Relaxed structures from a DFT study of these cases:
- the reaction [C2H3O2]* + Mo(C6H6)2 → [C2H3O2]Mo(C6H6)* + C6H6 at a full inhibitor layer of acetic acid (bound by AcOH + OH* → C2H3O2* + H2O; 5.4 per nm²) on amorphous Al2O3 with 7.2 OH per nm²
- the reaction Mo(C6H6)2 → Mo(C6H6)* + C6H6 at a full inhibitor layer of acetic acid (bound by AcOH + OH* → C2H3O2* + H2O; 5.4 per nm²) on amorphous Al2O3 with 7.2 OH per nm²
- Mo(C6H6)2 adsorbed on a full inhibitor layer of acetic acid (bound by AcOH + OH* → C2H3O2* + H2O; 5.4 per nm²), less one molecule per cell, on amorphous Al2O3 with 7.2 OH per nm²
- the reaction Mo(C6H6)2 → Mo(C6H6)* + C6H6 at a full inhibitor layer of acetic acid (bound by AcOH + OH* → C2H3O2* + H2O; 5.4 per nm²), less one molecule per cell, on amorphous Al2O3 with 7.2 OH per nm²
- the reaction [C2H3O2]* + Mo(C6H6)2 → [C2H3O2]Mo(C6H6)* + C6H6 at a full inhibitor layer of acetic acid (bound by AcOH + OH* → C2H3O2* + H2O; 5.4 per nm²), less one molecule per cell, on amorphous Al2O3 with 7.2 OH per nm²

They can include metastable forms and reference structures, such as a clean host or a free molecule. Learned potentials proposed many of the starting structures, and made any amorphous part.

A slab (Al36C24H38MoO67), relaxed in r2SCAN+rVV10 with the first 52 atoms held:
166
Lattice="10.3634 0 0 -0.0736 10.699 0 0 0 32.5" pbc="T T F"
H 0.559 4.656 6
H 9.607 0.713 6.199
H 5.632 10.403 6.731
O 0.467 5.129 6.829
O 9.748 10.666 6.761
H 9.216 6.821 7.071
O 5.081 10.394 7.52
H 5.85 3.325 7.611
H 1.074 0.032 7.696
O 8.667 6.339 7.703
O 9.895 2.857 7.856
O 7.309 9.059 7.923
O 7.394 1.112 8.008
O 5.21 2.731 8.013
O 2.407 3.369 8.13
Al 9.449 4.684 8.081
Al 1.776 5.05 8.104
O 2.843 6.349 8.106
Al 8.641 10.293 8.097
O 1.708 0.529 8.281
Al 1.059 2.227 8.485
Al 5.694 1.061 8.626
O 7.882 4.029 8.639
O 9.609 8.793 8.656
Al 8.473 2.212 8.85
Al 5.698 9.097 8.78
Al 8.071 7.672 8.858
O 3.776 9.044 9.201
Al 3.864 3.176 9.336
O 0.419 4.942 9.326
O 9.387 0.712 9.424
Al 3.141 7.388 9.432
O 4.031 1.361 9.509
O 6.329 7.542 9.528
Al 2.936 10.63 9.5
O 5.972 10.427 9.972
Al 6.879 4.149 10.114
O 0.801 2.328 10.245
O 5.134 4.168 10.174
Al 10.305 8.272 10.16
O 1.593 7.613 10.329
O 9.011 7.104 10.36
O 7.605 2.534 10.503
O 2.728 4.054 10.619
Al 0.226 0.58 10.739
O 4.096 6.629 10.674
Al 0.954 4.024 10.781
O 1.936 10.629 10.955
O 7.274 5.504 11.122
Al 5.875 6.843 11.183
O 9.971 9.604 11.252
Al 4.009 4.947 11.604
Al 5.895 10.139 11.621
Al 8.891 5.907 11.672
O 10.039 4.524 11.907
Al 8.073 1.892 12.082
Al 2.001 7.327 12.117
O 6.401 8.49 12.122
O 9.739 1.281 12.237
O 6.904 0.639 12.512
O 2.442 5.676 12.559
O 5.284 5.941 12.631
O 4.456 10.613 12.562
O 0.332 7.502 12.744
Al 2.578 10.467 12.685
O 4.418 3.647 12.899
Al 10.069 9.148 12.928
O 2.893 8.606 13.043
O 7.711 3.244 13.154
O 2.351 1.478 13.319
O 8.591 5.93 13.415
O 0.888 10.249 13.558
Al 0.454 1.27 13.714
Al 6.061 3.556 13.698
Al 9.492 4.313 13.777
Al 5.645 0.476 13.907
Al 6.939 8.596 13.854
O 8.713 8.588 13.927
Al 3.557 2.523 14.069
O 0.161 2.914 14.243
Al 2.133 5.398 14.284
Al 5.096 6.167 14.343
Al 9.693 6.963 14.425
O 5.332 2.079 14.461
O 0.432 5.526 14.588
O 5.487 7.873 14.6
Al 3.656 8.342 14.68
O 6.785 10.162 14.732
O 3.421 6.504 14.85
O 6.121 4.862 14.941
O 2.73 3.848 14.968
O 4.141 10.253 15.065
O 9.544 0.898 15.269
O 0.458 8.029 15.442
O 8.722 4.018 15.494
H 2.129 3.523 15.683
O 8.4 6.722 15.839
Al 8.086 10.671 15.808
O 3.337 1.416 15.883
Al 9.754 2.624 15.899
Al 7.537 5.167 15.995
C 3.863 0.323 16.095
O 2.487 8.636 16.058
C 1.272 8.372 16.327
H 8.244 7.519 16.379
O 7.2 1.122 16.828
O 0.964 2.916 16.792
O 8.215 9.265 16.93
H 1.131 0.388 17.066
H 1.383 5.284 17.09
O 5.618 6.488 17.244
C 4.192 10.591 17.46
H 5.286 10.564 17.452
O 8.84 2.423 17.556
C 7.715 1.896 17.715
O 7.064 4.873 17.691
C 0.802 8.554 17.724
H 3.839 9.585 17.678
C 1.534 2.308 17.799
H 0.181 9.44 17.752
C 1.119 0.904 18.025
C 6.089 5.674 18.043
H 0.19 7.703 18.012
C 1.281 5.621 18.114
H 3.928 0.612 18.202
H 3.316 6.37 18.216
H 9.659 4.735 18.32
C 8.25 9.371 18.258
H 0.094 0.877 18.396
H 1.627 8.66 18.42
O 2.42 2.831 18.49
H 5.929 2.53 18.65
H 8.334 7.25 18.616
H 1.768 0.416 18.743
C 0.109 5.248 18.819
C 2.408 6.164 18.773
O 8.58 10.396 18.824
C 6.914 2.159 18.939
H 6.764 8.011 18.856
C 7.838 8.143 19.002
C 5.609 5.531 19.448
H 6.779 1.213 19.464
H 4.759 4.835 19.462
H 7.416 2.878 19.578
H 5.233 6.481 19.821
Mo 1.811 4.402 19.933
H 6.394 5.141 20.094
H 8.062 8.258 20.059
C 0.004 5.6 20.212
C 2.29 6.515 20.165
H 3.12 6.976 20.692
H 3.007 0.25 20.767
H 9.467 5.357 20.768
C 1.048 6.335 20.83
H 4.775 1.99 21.019
H 0.623 0.927 21.101
C 2.76 1.259 21.073
C 3.734 2.227 21.219
C 1.421 1.639 21.29
C 3.404 3.537 21.61
C 1.086 2.885 21.807
H 4.208 4.242 21.795
H 0.976 6.571 21.887
H 0.06 3.08 22.097
C 2.083 3.876 22.065
H 1.92 4.652 22.804

A slab (Al36C24H38MoO67), relaxed in r2SCAN+rVV10 with the first 52 atoms held:
166
Lattice="10.3634 0 0 -0.0736 10.699 0 0 0 32.5" pbc="T T F"
H 0.559 4.656 6
H 9.607 0.713 6.199
H 5.632 10.403 6.731
O 0.467 5.129 6.829
O 9.748 10.666 6.761
H 9.216 6.821 7.071
O 5.081 10.394 7.52
H 5.85 3.325 7.611
H 1.074 0.032 7.696
O 8.667 6.339 7.703
O 9.895 2.857 7.856
O 7.309 9.059 7.923
O 7.394 1.112 8.008
O 5.21 2.731 8.013
O 2.407 3.369 8.13
Al 9.449 4.684 8.081
Al 1.776 5.05 8.104
O 2.843 6.349 8.106
Al 8.641 10.293 8.097
O 1.708 0.529 8.281
Al 1.059 2.227 8.485
Al 5.694 1.061 8.626
O 7.882 4.029 8.639
O 9.609 8.793 8.656
Al 8.473 2.212 8.85
Al 5.698 9.097 8.78
Al 8.071 7.672 8.858
O 3.776 9.044 9.201
Al 3.864 3.176 9.336
O 0.419 4.942 9.326
O 9.387 0.712 9.424
Al 3.141 7.388 9.432
O 4.031 1.361 9.509
O 6.329 7.542 9.528
Al 2.936 10.63 9.5
O 5.972 10.427 9.972
Al 6.879 4.149 10.114
O 0.801 2.328 10.245
O 5.134 4.168 10.174
Al 10.305 8.272 10.16
O 1.593 7.613 10.329
O 9.011 7.104 10.36
O 7.605 2.534 10.503
O 2.728 4.054 10.619
Al 0.226 0.58 10.739
O 4.096 6.629 10.674
Al 0.954 4.024 10.781
O 1.936 10.629 10.955
O 7.274 5.504 11.122
Al 5.875 6.843 11.183
O 9.971 9.604 11.252
Al 4.009 4.947 11.604
Al 5.893 10.148 11.628
Al 8.891 5.905 11.666
O 10.037 4.529 11.904
Al 8.07 1.9 12.089
Al 2.001 7.332 12.12
O 6.388 8.492 12.136
O 9.734 1.285 12.229
O 6.907 0.64 12.528
O 2.441 5.678 12.554
O 5.291 5.939 12.617
O 4.461 10.618 12.584
Al 2.575 10.478 12.689
O 0.338 7.509 12.759
O 4.43 3.658 12.919
Al 10.074 9.156 12.93
O 2.898 8.608 13.049
O 7.7 3.255 13.159
O 2.355 1.486 13.316
O 8.584 5.935 13.406
O 0.892 10.261 13.542
Al 0.442 1.278 13.715
Al 6.062 3.562 13.734
Al 9.475 4.316 13.78
Al 5.657 0.48 13.928
Al 6.938 8.595 13.864
O 8.712 8.596 13.927
Al 3.55 2.527 14.081
O 0.152 2.931 14.221
Al 2.119 5.379 14.275
Al 5.077 6.16 14.306
Al 9.673 6.966 14.422
O 5.335 2.081 14.489
O 0.422 5.544 14.598
O 5.492 7.854 14.634
Al 3.651 8.355 14.686
O 3.417 6.498 14.837
O 6.788 10.155 14.761
O 2.707 3.842 14.947
O 6.101 4.892 14.985
O 4.119 10.244 15.091
O 9.546 0.92 15.216
O 8.699 4.005 15.502
O 0.437 8.057 15.46
H 2.058 3.524 15.648
O 8.36 6.715 15.828
Al 8.158 10.626 15.792
O 3.318 1.423 15.893
Al 9.775 2.629 15.903
Al 7.535 5.142 16.048
C 3.819 0.324 16.11
O 2.488 8.548 16.084
C 1.361 7.987 16.302
H 8.266 7.517 16.384
O 0.977 2.989 16.707
O 8.344 9.174 16.853
O 7.317 0.961 16.967
H 5.853 7.434 17.139
H 4.591 6.223 17.421
H 1.833 6.341 17.531
H 5.122 10.248 17.5
C 4.079 10.573 17.491
O 8.894 2.412 17.551
C 1.198 7.236 17.575
O 7.023 5.035 17.72
H 0.171 6.914 17.718
C 7.855 1.763 17.814
H 3.461 9.721 17.77
C 1.583 3.171 17.878
C 5.386 6.801 17.905
O 2.323 4.122 18.042
C 8.925 9.38 18.035
H 4.006 0.693 18.19
O 9.638 10.347 18.231
H 1.542 7.835 18.42
H 1.702 1.155 18.529
C 6.383 5.866 18.52
H 4.944 7.429 18.675
H 8.521 7.364 18.695
C 1.351 2.115 18.914
H 6.203 1.553 19.14
H 0.285 1.979 19.085
C 8.583 8.377 19.089
C 7.235 1.893 19.152
H 7.315 2.917 19.528
H 7.592 8.61 19.491
O 6.592 5.886 19.736
H 7.809 1.257 19.835
H 1.857 2.375 19.84
H 4.196 3.359 19.761
H 3.193 5.588 19.947
H 9.302 8.42 19.902
H 9.575 3.596 20.032
H 9.874 6.055 20.049
C 4.461 3.991 20.603
C 3.904 5.256 20.692
C 9.32 4.163 20.919
C 9.537 5.563 20.956
H 5.698 2.496 21.535
Mo 7.382 5.037 21.472
C 5.367 3.528 21.569
C 4.313 6.091 21.743
H 3.941 7.109 21.798
C 9.085 6.345 22.043
H 9.177 7.424 22.031
H 8.718 2.43 22.119
C 8.829 3.509 22.1
C 5.662 4.301 22.733
C 5.165 5.637 22.742
C 8.564 5.685 23.209
C 8.565 4.27 23.263
H 5.375 6.273 23.594
H 5.976 3.826 23.653
H 8.164 3.774 24.139
H 8.247 6.266 24.067

A slab (Al36C12H26O67), relaxed in r2SCAN+rVV10 with the first 52 atoms held:
141
Lattice="10.3634 0 0 -0.0736 10.699 0 0 0 27.5" pbc="T T F"
H 0.559 4.656 6
H 9.607 0.713 6.199
H 5.632 10.403 6.731
O 0.467 5.129 6.829
O 9.748 10.666 6.761
H 9.216 6.821 7.071
O 5.081 10.394 7.52
H 5.85 3.325 7.611
H 1.074 0.032 7.696
O 8.667 6.339 7.703
O 9.895 2.857 7.856
O 7.309 9.059 7.923
O 7.394 1.112 8.008
O 5.21 2.731 8.013
O 2.407 3.369 8.13
Al 9.449 4.684 8.081
Al 1.776 5.05 8.104
O 2.843 6.349 8.106
Al 8.641 10.293 8.097
O 1.708 0.529 8.281
Al 1.059 2.227 8.485
Al 5.694 1.061 8.626
O 7.882 4.029 8.639
O 9.609 8.793 8.656
Al 8.473 2.212 8.85
Al 5.698 9.097 8.78
Al 8.071 7.672 8.858
O 3.776 9.044 9.201
Al 3.864 3.176 9.336
O 0.419 4.942 9.326
O 9.387 0.712 9.424
Al 3.141 7.388 9.432
O 4.031 1.361 9.509
O 6.329 7.542 9.528
Al 2.936 10.63 9.5
O 5.972 10.427 9.972
Al 6.879 4.149 10.114
O 0.801 2.328 10.245
O 5.134 4.168 10.174
Al 10.305 8.272 10.16
O 1.593 7.613 10.329
O 9.011 7.104 10.36
O 7.605 2.534 10.503
O 2.728 4.054 10.619
Al 0.226 0.58 10.739
O 4.096 6.629 10.674
Al 0.954 4.024 10.781
O 1.936 10.629 10.955
O 7.274 5.504 11.122
Al 5.875 6.843 11.183
O 9.971 9.604 11.252
Al 4.009 4.947 11.604
Al 5.891 10.151 11.624
Al 8.891 5.905 11.669
O 10.038 4.526 11.906
Al 8.072 1.896 12.085
Al 2.004 7.33 12.116
O 6.403 8.5 12.12
O 9.737 1.285 12.236
O 6.904 0.643 12.525
O 2.441 5.676 12.549
O 5.285 5.942 12.627
O 4.459 10.621 12.575
Al 2.575 10.474 12.684
O 0.339 7.504 12.756
O 4.428 3.64 12.894
Al 10.075 9.149 12.931
O 2.896 8.612 13.041
O 7.708 3.247 13.156
O 2.355 1.483 13.318
O 8.591 5.931 13.413
O 0.888 10.261 13.543
Al 0.452 1.277 13.717
Al 6.06 3.555 13.706
Al 9.483 4.313 13.78
Al 6.941 8.616 13.849
Al 5.649 0.481 13.927
O 8.714 8.586 13.935
Al 3.554 2.528 14.069
O 0.161 2.926 14.234
Al 2.136 5.385 14.271
Al 5.099 6.175 14.335
Al 9.685 6.958 14.428
O 5.328 2.083 14.488
O 0.438 5.538 14.598
O 5.492 7.884 14.588
Al 3.671 8.357 14.671
O 3.423 6.508 14.832
O 6.802 10.175 14.757
O 6.114 4.869 14.944
O 2.728 3.846 14.95
O 4.141 10.252 15.07
O 9.559 0.921 15.264
O 0.454 8.068 15.441
O 8.707 4.01 15.503
H 2.096 3.541 15.665
Al 8.148 10.638 15.81
O 3.291 1.394 15.901
Al 9.782 2.642 15.907
O 8.432 6.684 15.868
Al 7.521 5.155 16.016
C 3.792 0.29 16.096
O 2.496 8.591 16.058
H 8.225 7.511 16.346
C 1.388 7.997 16.269
O 0.975 3.033 16.74
O 8.353 9.182 16.851
O 7.306 0.975 16.993
O 5.717 6.585 17.173
C 1.249 7.217 17.532
H 4.297 9.461 17.504
C 4.009 10.507 17.477
O 8.895 2.419 17.57
H 2.049 6.471 17.575
H 0.285 6.717 17.579
O 6.954 4.829 17.695
H 4.921 0.419 17.828
C 7.835 1.806 17.813
C 1.585 3.057 17.914
C 5.984 5.672 17.959
H 3.23 -0.001 18.127
C 8.722 9.281 18.12
O 2.448 3.884 18.152
H 0.868 1.084 18.445
H 1.38 7.886 18.386
H 8.578 7.17 18.531
O 9.32 10.247 18.556
C 1.176 2.016 18.917
H 6.102 2.343 18.896
H 4.404 4.748 18.999
H 7.202 8.125 19.037
C 8.293 8.123 18.979
C 7.125 2.026 19.104
C 5.221 5.442 19.223
H 0.306 2.384 19.464
H 7.086 1.079 19.645
H 1.986 1.858 19.626
H 4.777 6.374 19.568
H 7.629 2.783 19.697
H 5.854 5.001 19.992
H 8.721 8.215 19.973

A slab (Al36C12H26O67), relaxed in r2SCAN+rVV10 with the first 52 atoms held:
141
Lattice="10.3634 0 0 -0.0736 10.699 0 0 0 27.5" pbc="T T F"
H 0.559 4.656 6
H 9.607 0.713 6.199
H 5.632 10.403 6.731
O 0.467 5.129 6.829
O 9.748 10.666 6.761
H 9.216 6.821 7.071
O 5.081 10.394 7.52
H 5.85 3.325 7.611
H 1.074 0.032 7.696
O 8.667 6.339 7.703
O 9.895 2.857 7.856
O 7.309 9.059 7.923
O 7.394 1.112 8.008
O 5.21 2.731 8.013
O 2.407 3.369 8.13
Al 9.449 4.684 8.081
Al 1.776 5.05 8.104
O 2.843 6.349 8.106
Al 8.641 10.293 8.097
O 1.708 0.529 8.281
Al 1.059 2.227 8.485
Al 5.694 1.061 8.626
O 7.882 4.029 8.639
O 9.609 8.793 8.656
Al 8.473 2.212 8.85
Al 5.698 9.097 8.78
Al 8.071 7.672 8.858
O 3.776 9.044 9.201
Al 3.864 3.176 9.336
O 0.419 4.942 9.326
O 9.387 0.712 9.424
Al 3.141 7.388 9.432
O 4.031 1.361 9.509
O 6.329 7.542 9.528
Al 2.936 10.63 9.5
O 5.972 10.427 9.972
Al 6.879 4.149 10.114
O 0.801 2.328 10.245
O 5.134 4.168 10.174
Al 10.305 8.272 10.16
O 1.593 7.613 10.329
O 9.011 7.104 10.36
O 7.605 2.534 10.503
O 2.728 4.054 10.619
Al 0.226 0.58 10.739
O 4.096 6.629 10.674
Al 0.954 4.024 10.781
O 1.936 10.629 10.955
O 7.274 5.504 11.122
Al 5.875 6.843 11.183
O 9.971 9.604 11.252
Al 4.009 4.947 11.604
Al 5.896 10.149 11.632
Al 8.889 5.905 11.664
O 10.039 4.532 11.905
Al 8.071 1.899 12.089
Al 2.005 7.333 12.12
O 6.388 8.488 12.138
O 9.737 1.29 12.228
O 6.913 0.638 12.533
O 2.439 5.676 12.551
O 5.287 5.94 12.616
O 4.466 10.616 12.597
Al 2.578 10.483 12.684
O 0.344 7.518 12.762
O 4.431 3.655 12.921
Al 10.081 9.166 12.931
O 2.9 8.611 13.05
O 7.706 3.258 13.152
O 2.356 1.497 13.291
O 8.586 5.946 13.403
O 0.896 10.272 13.547
Al 0.448 1.291 13.71
Al 6.066 3.558 13.729
Al 9.486 4.324 13.776
Al 5.665 0.474 13.942
Al 6.94 8.576 13.867
O 8.719 8.612 13.925
Al 3.554 2.52 14.086
O 0.164 2.94 14.231
Al 2.119 5.373 14.272
Al 5.073 6.152 14.307
Al 9.68 6.979 14.413
O 5.349 2.08 14.494
O 0.424 5.551 14.592
O 5.49 7.844 14.642
Al 3.656 8.345 14.687
O 3.413 6.493 14.831
O 6.792 10.133 14.762
O 2.712 3.842 14.95
O 6.112 4.892 14.967
O 4.132 10.242 15.123
O 9.529 0.94 15.21
O 8.702 4.023 15.484
O 0.436 8.064 15.459
H 2.109 3.534 15.686
O 3.275 1.437 15.816
O 8.348 6.751 15.802
Al 8.177 10.595 15.776
Al 9.759 2.643 15.903
Al 7.546 5.172 16.013
C 3.707 0.316 16.08
O 2.488 8.544 16.073
C 1.373 7.956 16.28
H 8.307 7.506 16.421
O 0.924 3.026 16.772
O 8.465 9.206 16.89
O 7.27 0.866 16.972
O 8.759 2.427 17.504
H 2.012 6.365 17.513
C 1.239 7.14 17.518
C 3.69 10.577 17.505
O 6.814 5.13 17.625
H 0.263 6.666 17.593
H 4.174 9.614 17.629
C 7.723 1.776 17.745
H 2.674 10.542 17.905
H 4.303 0.655 18.048
C 1.456 3.318 17.954
O 2.455 4.011 18.022
C 9.11 9.479 18.021
O 9.885 10.413 18.113
H 1.432 7.772 18.388
H 6.038 2.618 18.685
C 7.515 5.294 18.725
O 8.736 5.339 18.742
H 8.974 7.535 18.93
H 0.461 1.731 19.017
C 6.935 2.067 18.979
C 0.782 2.76 19.173
C 8.765 8.579 19.168
H 6.616 1.136 19.446
H 10.253 3.36 19.366
H 7.692 8.652 19.361
H 7.516 2.669 19.672
H 5.804 4.813 19.938
H 1.458 2.84 20.021
C 6.674 5.467 19.96
H 6.295 6.493 19.969
H 9.321 8.872 20.054
H 7.27 5.307 20.855

A slab (Al36C24H38MoO67), relaxed in r2SCAN+rVV10 with the first 52 atoms held:
166
Lattice="10.3634 0 0 -0.0736 10.699 0 0 0 32.5" pbc="T T F"
H 0.559 4.656 6
H 9.607 0.713 6.199
H 5.632 10.403 6.731
O 0.467 5.129 6.829
O 9.748 10.666 6.761
H 9.216 6.821 7.071
O 5.081 10.394 7.52
H 5.85 3.325 7.611
H 1.074 0.032 7.696
O 8.667 6.339 7.703
O 9.895 2.857 7.856
O 7.309 9.059 7.923
O 7.394 1.112 8.008
O 5.21 2.731 8.013
O 2.407 3.369 8.13
Al 9.449 4.684 8.081
Al 1.776 5.05 8.104
O 2.843 6.349 8.106
Al 8.641 10.293 8.097
O 1.708 0.529 8.281
Al 1.059 2.227 8.485
Al 5.694 1.061 8.626
O 7.882 4.029 8.639
O 9.609 8.793 8.656
Al 8.473 2.212 8.85
Al 5.698 9.097 8.78
Al 8.071 7.672 8.858
O 3.776 9.044 9.201
Al 3.864 3.176 9.336
O 0.419 4.942 9.326
O 9.387 0.712 9.424
Al 3.141 7.388 9.432
O 4.031 1.361 9.509
O 6.329 7.542 9.528
Al 2.936 10.63 9.5
O 5.972 10.427 9.972
Al 6.879 4.149 10.114
O 0.801 2.328 10.245
O 5.134 4.168 10.174
Al 10.305 8.272 10.16
O 1.593 7.613 10.329
O 9.011 7.104 10.36
O 7.605 2.534 10.503
O 2.728 4.054 10.619
Al 0.226 0.58 10.739
O 4.096 6.629 10.674
Al 0.954 4.024 10.781
O 1.936 10.629 10.955
O 7.274 5.504 11.122
Al 5.875 6.843 11.183
O 9.971 9.604 11.252
Al 4.009 4.947 11.604
Al 5.89 10.154 11.631
Al 8.891 5.904 11.667
O 10.041 4.529 11.906
Al 8.071 1.897 12.089
Al 2.006 7.333 12.117
O 6.38 8.496 12.14
O 9.736 1.289 12.23
O 6.914 0.634 12.538
O 2.446 5.68 12.556
O 5.291 5.935 12.613
O 4.464 10.63 12.592
Al 2.577 10.484 12.684
O 0.342 7.509 12.755
O 4.424 3.653 12.919
Al 10.079 9.155 12.931
O 2.908 8.613 13.036
O 7.705 3.258 13.153
O 2.352 1.494 13.306
O 8.585 5.93 13.408
O 0.893 10.266 13.54
Al 0.443 1.28 13.715
Al 6.062 3.566 13.714
Al 9.483 4.316 13.78
Al 5.664 0.48 13.948
Al 6.94 8.605 13.867
O 8.71 8.594 13.913
Al 3.552 2.519 14.091
O 0.154 2.929 14.236
Al 2.124 5.382 14.277
Al 5.078 6.169 14.299
Al 9.673 6.968 14.418
O 5.354 2.091 14.493
O 0.425 5.544 14.595
O 5.498 7.857 14.638
Al 3.666 8.365 14.675
O 3.421 6.503 14.837
O 6.802 10.157 14.785
O 2.711 3.846 14.96
O 6.104 4.898 14.961
O 4.149 10.261 15.098
O 9.528 0.924 15.229
O 0.413 8.081 15.438
O 8.695 4.005 15.505
H 2.064 3.531 15.662
O 3.296 1.438 15.84
O 8.373 6.717 15.823
Al 8.179 10.589 15.827
Al 9.762 2.627 15.91
Al 7.536 5.165 16.011
O 2.465 8.61 16.003
C 3.736 0.313 16.086
C 1.376 7.985 16.235
H 8.283 7.508 16.397
O 0.949 3.012 16.744
H 5.841 2.887 16.925
O 8.432 9.126 16.861
H 4.426 3.933 16.993
O 7.377 0.841 17.107
H 2.053 6.35 17.366
C 1.31 7.149 17.452
C 3.77 10.538 17.49
O 8.873 2.417 17.569
C 5.217 3.477 17.595
H 0.33 6.699 17.585
H 4.137 9.523 17.578
O 6.929 5.192 17.661
C 7.937 1.664 17.913
C 1.468 3.29 17.935
H 4.542 0.514 17.992
C 9.144 9.318 17.968
H 2.808 10.635 17.995
O 2.262 4.205 18.059
O 9.82 10.324 18.111
H 4.721 2.848 18.331
C 5.964 4.568 18.294
H 1.606 7.736 18.325
H 4.867 6.982 18.398
H 8.695 7.302 18.644
H 0.783 1.422 18.787
C 9.002 8.274 19.028
C 1.067 2.425 19.094
C 7.46 1.702 19.325
H 6.219 8.953 19.269
H 6.475 1.253 19.422
O 5.652 4.879 19.443
C 4.685 7.408 19.387
H 0.199 2.882 19.575
H 9.927 8.198 19.595
H 7.469 2.72 19.714
H 8.217 8.59 19.721
H 1.879 2.409 19.819
C 5.365 8.6 19.841
H 8.173 1.114 19.912
H 2.97 6.153 19.85
C 3.471 7.086 20.092
C 4.683 9.537 20.653
Mo 5.952 6.483 20.889
C 2.868 7.992 20.943
H 5.156 10.49 20.87
C 3.446 9.255 21.19
H 8.913 6.82 21.346
H 1.936 7.724 21.429
H 8.086 4.471 21.518
C 7.954 6.623 21.804
H 2.942 9.973 21.825
C 7.496 5.277 21.934
H 7.479 8.712 22.187
C 7.155 7.687 22.322
H 5.841 3.999 22.519
C 6.236 5.007 22.53
C 5.883 7.426 22.89
C 5.4 6.084 22.952
H 5.228 8.244 23.16
H 4.403 5.884 23.319

A slab (Al36C18H32MoO67), relaxed in r2SCAN+rVV10 with the first 52 atoms held:
154
Lattice="10.3634 0 0 -0.0736 10.699 0 0 0 32.5" pbc="T T F"
H 0.559 4.656 6
H 9.607 0.713 6.199
H 5.632 10.403 6.731
O 0.467 5.129 6.829
O 9.748 10.666 6.761
H 9.216 6.821 7.071
O 5.081 10.394 7.52
H 5.85 3.325 7.611
H 1.074 0.032 7.696
O 8.667 6.339 7.703
O 9.895 2.857 7.856
O 7.309 9.059 7.923
O 7.394 1.112 8.008
O 5.21 2.731 8.013
O 2.407 3.369 8.13
Al 9.449 4.684 8.081
Al 1.776 5.05 8.104
O 2.843 6.349 8.106
Al 8.641 10.293 8.097
O 1.708 0.529 8.281
Al 1.059 2.227 8.485
Al 5.694 1.061 8.626
O 7.882 4.029 8.639
O 9.609 8.793 8.656
Al 8.473 2.212 8.85
Al 5.698 9.097 8.78
Al 8.071 7.672 8.858
O 3.776 9.044 9.201
Al 3.864 3.176 9.336
O 0.419 4.942 9.326
O 9.387 0.712 9.424
Al 3.141 7.388 9.432
O 4.031 1.361 9.509
O 6.329 7.542 9.528
Al 2.936 10.63 9.5
O 5.972 10.427 9.972
Al 6.879 4.149 10.114
O 0.801 2.328 10.245
O 5.134 4.168 10.174
Al 10.305 8.272 10.16
O 1.593 7.613 10.329
O 9.011 7.104 10.36
O 7.605 2.534 10.503
O 2.728 4.054 10.619
Al 0.226 0.58 10.739
O 4.096 6.629 10.674
Al 0.954 4.024 10.781
O 1.936 10.629 10.955
O 7.274 5.504 11.122
Al 5.875 6.843 11.183
O 9.971 9.604 11.252
Al 4.009 4.947 11.604
Al 5.917 10.139 11.621
Al 8.883 5.926 11.703
O 10.017 4.547 11.918
Al 8.08 1.909 12.085
Al 2.016 7.323 12.114
O 6.409 8.472 12.125
O 9.741 1.295 12.22
O 6.924 0.641 12.52
O 2.424 5.658 12.539
O 4.471 10.615 12.539
O 5.309 5.901 12.617
Al 2.59 10.48 12.677
O 0.351 7.509 12.756
O 4.379 3.643 12.917
Al 10.111 9.168 12.92
O 2.93 8.593 13.035
O 7.686 3.276 13.144
O 2.339 1.508 13.285
O 8.573 6.018 13.48
O 0.919 10.274 13.53
Al 0.444 1.298 13.699
Al 6.022 3.526 13.679
Al 9.387 4.335 13.85
Al 6.986 8.523 13.837
Al 5.666 0.442 13.907
O 8.769 8.656 13.952
Al 3.539 2.497 14.09
O 0.094 2.942 14.247
Al 2.114 5.333 14.255
Al 5.117 6.093 14.322
O 5.324 2.044 14.453
Al 9.791 6.997 14.452
O 0.41 5.487 14.595
O 5.557 7.777 14.631
Al 3.747 8.315 14.64
O 6.794 10.082 14.706
O 3.444 6.445 14.778
O 2.685 3.801 15.007
O 6.012 4.756 15.012
O 4.186 10.224 14.999
O 9.532 0.892 15.138
O 0.816 7.984 15.308
O 8.547 3.908 15.576
Al 8.247 10.455 15.643
H 2.035 3.478 15.684
O 3.272 1.318 15.836
Al 9.688 2.561 15.885
C 3.836 0.243 16.036
O 8.888 7.107 16.108
O 2.75 8.524 16.146
C 1.686 7.802 16.189
Al 7.077 4.365 16.41
O 8.951 9.275 16.716
O 0.825 2.901 16.812
O 7.387 0.567 16.996
C 9.062 8.03 17.016
H 0.809 6.063 17.13
H 2.584 6.175 17.15
C 1.651 6.738 17.229
O 6 3.238 17.305
H 8.077 6.128 17.254
H 4.507 9.476 17.421
C 4.144 10.497 17.401
O 8.807 2.181 17.53
H 3.539 2.495 17.637
O 7.355 5.592 17.625
H 5.029 0.468 17.694
C 7.884 1.381 17.836
C 0.909 2.985 18.144
H 3.315 10.631 18.094
H 0.785 0.815 18.23
H 1.663 7.191 18.222
C 5.256 3.59 18.325
C 9.273 7.685 18.396
H 9.907 6.817 18.535
C 3.976 2.875 18.555
O 1.012 4.045 18.72
C 0.918 1.671 18.889
H 8.308 7.296 18.948
H 9.615 8.539 18.973
H 3.293 3.542 19.075
C 7.41 1.357 19.247
H 4.175 2.031 19.224
O 5.579 4.439 19.171
H 6.436 0.881 19.333
H 1.86 1.58 19.432
H 0.128 1.693 19.639
H 7.407 2.368 19.658
H 8.123 0.76 19.825
Mo 7.228 5.521 19.854
H 10.208 5.64 20.376
H 9.129 3.432 20.785
C 9.223 5.606 20.825
H 9.003 7.749 21.036
C 8.604 4.34 21.059
C 8.552 6.784 21.231
C 7.334 4.293 21.698
C 7.217 6.734 21.709
H 6.822 3.338 21.787
H 6.674 7.651 21.905
C 6.605 5.477 21.973
H 5.592 5.424 22.346
